Relaxed structures from a DFT study of the aqueous cleavage of the W-O bond of WO2(OH)-OWO2OH (a cluster model of WO3) by acid hydrolysis with H3O⁺; 3 further explicit waters, hydrolysis

They can include metastable forms and fragments. Learned potentials proposed many of the starting structures.

The reactants' complex (11 H, 11 O and 2 W atoms, charge +1, singlet), relaxed in B3LYP-D4 in a continuum of water:
24
pbc="F F F"
O -1.827 -1.86 0.664
W -2.042 -0.766 -0.664
O -2.943 0.611 -0.078
O -3.004 -1.56 -2.07
O -0.388 -0.183 -1.204
W 1.225 0.969 -1.111
O 0.539 2.194 -0.061
O 1.126 1.654 -2.692
O 3.108 1.234 -0.878
O -0.437 -0.328 2.588
O 1.587 -0.301 0.773
O -1.341 1.884 1.649
O 2.001 -1.039 -1.901
H -3.036 -2.526 -2.19
H 3.497 0.974 -0.027
H -0.317 -0.527 3.53
H -1.012 1.051 2.146
H -1.007 -1.03 2.209
H 0.883 -0.319 1.471
H 1.843 -1.223 0.613
H -0.583 2.108 1
H -2.084 1.548 1.067
H 2.833 -1.002 -2.403
H 1.377 -1.564 -2.43

The products' complex (11 H, 11 O and 2 W atoms, charge +1, singlet), relaxed in B3LYP-D4 in a continuum of water:
24
pbc="F F F"
O 2.238 1.77 -0.858
W 2.543 0.482 0.308
O 1.667 0.881 1.792
O 4.394 0.256 0.638
O 1.901 -1.03 -0.338
W -1.457 1.356 -1.92
O -2.607 2.234 -2.855
O -1.712 1.717 -0.232
O 0.223 1.916 -2.446
O -1.444 -1.798 1.874
O -1.674 -0.518 -2.154
O -0.855 0.758 2.035
O -0.368 -2.122 -0.498
H 4.947 1.008 0.912
H 1.032 1.875 -1.823
H -2.398 -1.985 1.913
H -0.804 -2.041 0.411
H -1.04 -2.351 2.564
H -2.124 -0.892 -2.933
H -1.208 1.149 1.173
H -1.102 -0.221 2.031
H 0.175 0.816 1.979
H -0.901 -1.568 -1.141
H 0.572 -1.69 -0.434
